Relaxed structures: Sc(0001) on Ti2N(111) (anti-rutile structure)

The metal film is strained to fit the substrate, and the learned potential PET-MAD placed it. DFT then relaxed the substrate's upper half and the film's two nearest planes, with the rest of the film rigid.

The substrate's slab alone (16 N and 32 Ti atoms), relaxed in r2SCAN+rVV10:
48
Lattice="5.7764 0 0 -2.6216 11.1137 0 0 0 28.4329" pbc="T T F"
N 1.325 1.003 5.5
N 2.902 6.56 5.5
Ti 2.951 2.21 5.557
Ti -1.248 7.767 5.557
Ti 0.097 2.614 5.78
Ti 4.093 4.924 5.756
Ti 1.674 8.171 5.78
Ti -0.106 10.481 5.756
Ti 1.266 5.348 5.913
Ti 2.843 10.905 5.913
N 4.2 3.179 6.795
N 0.001 8.736 6.795
Ti 1.385 1.049 7.736
Ti 2.963 6.606 7.736
Ti 4.272 1.461 7.94
Ti 2.549 3.717 7.915
N 1.295 5.35 7.95
Ti 0.073 7.018 7.94
Ti -1.65 9.274 7.915
N 2.872 10.907 7.95
Ti -0.355 4.132 8.15
Ti 1.222 9.689 8.15
N 2.622 1.981 9.091
N -1.577 7.538 9.091
Ti 1.422 5.349 10.008
Ti 2.999 10.906 10.008
Ti 0.918 2.488 10.158
N -0.259 4.174 10.23
Ti 2.495 8.045 10.158
N 1.319 9.73 10.23
Ti 2.734 0.312 10.333
Ti 4.311 5.869 10.333
Ti 3.797 3.015 10.402
Ti -0.402 8.572 10.402
N 0.916 0.871 11.376
N 2.494 6.428 11.376
Ti 4.879 1.288 12.312
Ti -0.188 4.096 12.278
Ti 0.68 6.845 12.312
Ti 1.389 9.653 12.278
Ti 2.891 4.781 12.496
Ti -1.308 10.338 12.496
Ti 2.164 1.947 12.594
N 3.877 3.029 12.611
Ti 3.742 7.504 12.594
N -0.322 8.586 12.611
N 3.144 0.238 12.673
N -1.055 5.795 12.673

The strained film alone (28 Sc atoms), relaxed in r2SCAN+rVV10:
28
Lattice="5.7764 0 0 -2.6216 11.1137 0 0 0 28.4329" pbc="T T F"
Sc 4.01 0.195 14.849
Sc 1.16 1.783 14.849
Sc 4.086 3.371 14.849
Sc 1.236 4.958 14.849
Sc 4.162 6.546 14.849
Sc 1.312 8.134 14.849
Sc -1.538 9.721 14.849
Sc 2.149 0.159 17.415
Sc 5.075 1.747 17.415
Sc 2.225 3.335 17.415
Sc -0.625 4.922 17.415
Sc 2.301 6.51 17.415
Sc -0.549 8.098 17.415
Sc 2.377 9.685 17.415
Sc 4.044 0.184 20.054
Sc 1.194 1.771 20.054
Sc 4.121 3.359 20.054
Sc 1.27 4.947 20.054
Sc 4.197 6.534 20.054
Sc 1.347 8.122 20.054
Sc -1.504 9.71 20.054
Sc 2.119 0.184 22.647
Sc 5.045 1.771 22.647
Sc 2.195 3.359 22.647
Sc -0.655 4.947 22.647
Sc 2.271 6.534 22.647
Sc -0.579 8.122 22.647
Sc 2.347 9.71 22.647
